Relaxed surfaces of NbScSi2 (P21/m)

Miller indices refer to the conventional cell with roughly a = 6.8 Å, b = 3.7 Å, c = 5.2 Å, beta = 90.5°. A slab's termination, or an adsorbate's site, needn't be the most stable one. Unless it was free, the lattice is the bulk crystal's, which may come from another functional.

A (001) slab (4 Nb, 4 Sc and 8 Si atoms), relaxed in RPBE:
16
Lattice="3.7263 0 0 0 6.8948 0 0 0 23.9962" pbc="T T F"
Sc 2.795 4.766 7.454
Si 0.932 6.639 7.588
Si 0.932 2.965 8.432
Nb 2.795 1.004 8.883
Si 2.795 3.562 10.03
Nb 0.932 5.48 10.065
Si 2.795 0.037 11.286
Sc 0.932 1.996 11.285
Sc 2.795 4.363 12.711
Si 0.932 6.323 12.71
Nb 2.795 0.879 13.931
Si 0.932 2.797 13.966
Nb 0.932 5.355 15.113
Si 2.795 3.394 15.564
Si 2.795 6.615 16.408
Sc 0.932 1.593 16.543

A (001) slab with C added as an adsorbate (1 C, 8 Nb, 8 Sc and 16 Si atoms), relaxed in RPBE with the first 20 atoms held:
33
Lattice="-7.4526 0 0 -3.7263 -6.8948 0 0 0 23.9962" pbc="T T F"
Sc -8.384 -2.129 6.204
Sc -4.658 -2.129 6.204
Si -6.521 -0.256 6.338
Si -2.795 -0.256 6.338
Si -6.521 -3.93 7.182
Si -2.795 -3.93 7.182
Nb -8.384 -5.891 7.633
Nb -4.658 -5.891 7.633
Si -8.384 -3.333 8.78
Si -4.658 -3.333 8.78
Nb -6.521 -1.415 8.815
Nb -2.795 -1.415 8.815
Si -8.384 -6.858 10.036
Si -4.658 -6.858 10.036
Sc -6.521 -4.899 10.035
Sc -2.795 -4.899 10.035
Sc -8.384 -2.531 11.461
Sc -4.658 -2.531 11.461
Si -6.521 -0.572 11.46
Si -2.795 -0.572 11.46
Nb -8.386 -6.026 12.705
Nb -4.656 -6.026 12.705
Si -6.521 -4.116 12.673
Si -2.795 -4.075 12.724
Nb -6.521 -1.544 13.904
Nb -2.795 -1.522 13.926
Si -8.373 -3.465 14.286
Si -4.669 -3.465 14.286
Sc -6.521 -5.271 15.257
Sc -10.247 -5.184 15.318
Si -4.682 -0.271 15.289
Si -0.907 -0.271 15.289
C -6.521 -0.45 15.688

A (001) slab with C added as an adsorbate (1 C, 8 Nb, 8 Sc and 16 Si atoms), relaxed in RPBE with the first 20 atoms held:
33
Lattice="-7.4526 0 0 -3.7263 -6.8948 0 0 0 23.9962" pbc="T T F"
Sc -8.384 -2.129 6.204
Sc -4.658 -2.129 6.204
Si -6.521 -0.256 6.338
Si -2.795 -0.256 6.338
Si -6.521 -3.93 7.182
Si -2.795 -3.93 7.182
Nb -8.384 -5.891 7.633
Nb -4.658 -5.891 7.633
Si -8.384 -3.333 8.78
Si -4.658 -3.333 8.78
Nb -6.521 -1.415 8.815
Nb -2.795 -1.415 8.815
Si -8.384 -6.858 10.036
Si -4.658 -6.858 10.036
Sc -6.521 -4.899 10.035
Sc -2.795 -4.899 10.035
Sc -8.384 -2.531 11.461
Sc -4.658 -2.531 11.461
Si -6.521 -0.572 11.46
Si -2.795 -0.572 11.46
Nb -8.384 -5.988 12.747
Nb -4.658 -6.035 12.723
Si -6.488 -4.095 12.684
Si -2.828 -4.095 12.684
Nb -6.55 -1.588 13.864
Nb -2.765 -1.588 13.865
Si -4.658 -3.404 14.337
Si -8.384 -3.531 14.353
C -8.384 -5.28 15.078
Si -4.658 -0.274 15.151
Sc -6.27 -5.326 15.305
Sc -3.045 -5.326 15.305
Si -0.932 -0.504 15.287

A (210) slab with C added as an adsorbate (1 C, 6 Nb, 6 Sc and 12 Si atoms), relaxed in RPBE with the first 12 atoms held:
25
Lattice="5.2315 0 0 0.2353 10.1501 0 0 0 20.8261" pbc="T T F"
Si 3.779 9.634 6.118
Si 4.745 4.689 6.161
Sc 3.448 2.154 6.301
Nb 4.943 7.299 6.713
Si 0.854 2.787 6.829
Si 2.255 7.91 6.83
Sc 2.169 5.219 6.862
Nb 0.744 0.08 7.039
Si 4.669 1.866 8.696
Si 3.561 6.932 8.788
Sc 3.585 9.6 8.922
Nb 4.792 4.551 8.987
Nb 0.908 7.513 9.356
Si 0.811 0.055 9.622
Sc 2.093 2.505 9.595
Si 2.129 5.159 9.555
Nb 4.704 1.905 11.252
Si 3.638 4.326 11.378
Sc 3.572 6.969 11.484
Si 4.856 9.361 11.52
Nb 0.951 4.661 11.748
Sc 1.998 0.141 12.059
C 1.196 2.405 12.079
Si 0.997 7.48 12.162
Si 2.776 2.759 12.928

A (210) slab with C added as an adsorbate (1 C, 6 Nb, 6 Sc and 12 Si atoms), relaxed in RPBE with the first 12 atoms held:
25
Lattice="5.2315 0 0 0.2353 10.1501 0 0 0 20.8261" pbc="T T F"
Si 3.779 9.634 6.118
Si 4.745 4.689 6.161
Sc 3.448 2.154 6.301
Nb 4.943 7.299 6.713
Si 0.854 2.787 6.829
Si 2.255 7.91 6.83
Sc 2.169 5.219 6.862
Nb 0.744 0.08 7.039
Si 4.669 1.866 8.696
Si 3.561 6.932 8.788
Sc 3.585 9.6 8.922
Nb 4.792 4.551 8.987
Nb 0.911 7.549 9.315
Sc 2.106 2.5 9.436
Si 2.137 5.169 9.529
Si 0.826 0.078 9.637
Nb 4.662 1.858 11.397
Si 4.904 9.238 11.391
Si 3.414 4.239 11.45
Sc 3.545 6.898 11.465
Nb 0.747 4.815 11.617
Sc 2.288 9.998 12.116
Si 0.971 7.395 12.178
Si 1.803 2.572 12.374
C 3.251 1.505 12.797

A (210) slab (6 Nb, 6 Sc and 12 Si atoms), relaxed in RPBE with the first 12 atoms held:
24
Lattice="5.2315 0 0 0.2353 10.1501 0 0 0 20.8261" pbc="T T F"
Si 3.779 9.634 6.118
Si 4.745 4.689 6.161
Sc 3.448 2.154 6.301
Nb 4.943 7.299 6.713
Si 0.854 2.787 6.829
Si 2.255 7.91 6.83
Sc 2.169 5.219 6.862
Nb 0.744 0.08 7.039
Si 4.669 1.866 8.696
Si 3.561 6.932 8.788
Sc 3.585 9.6 8.922
Nb 4.792 4.551 8.987
Nb 0.912 7.539 9.339
Sc 2.117 2.494 9.403
Si 2.143 5.162 9.539
Si 0.799 0.076 9.63
Nb 4.724 1.859 11.287
Si 3.451 4.178 11.497
Sc 3.538 6.869 11.465
Si 4.849 9.302 11.497
Nb 0.761 4.788 11.614
Sc 2.255 9.936 12.024
Si 1.926 2.456 12.207
Si 0.962 7.402 12.161
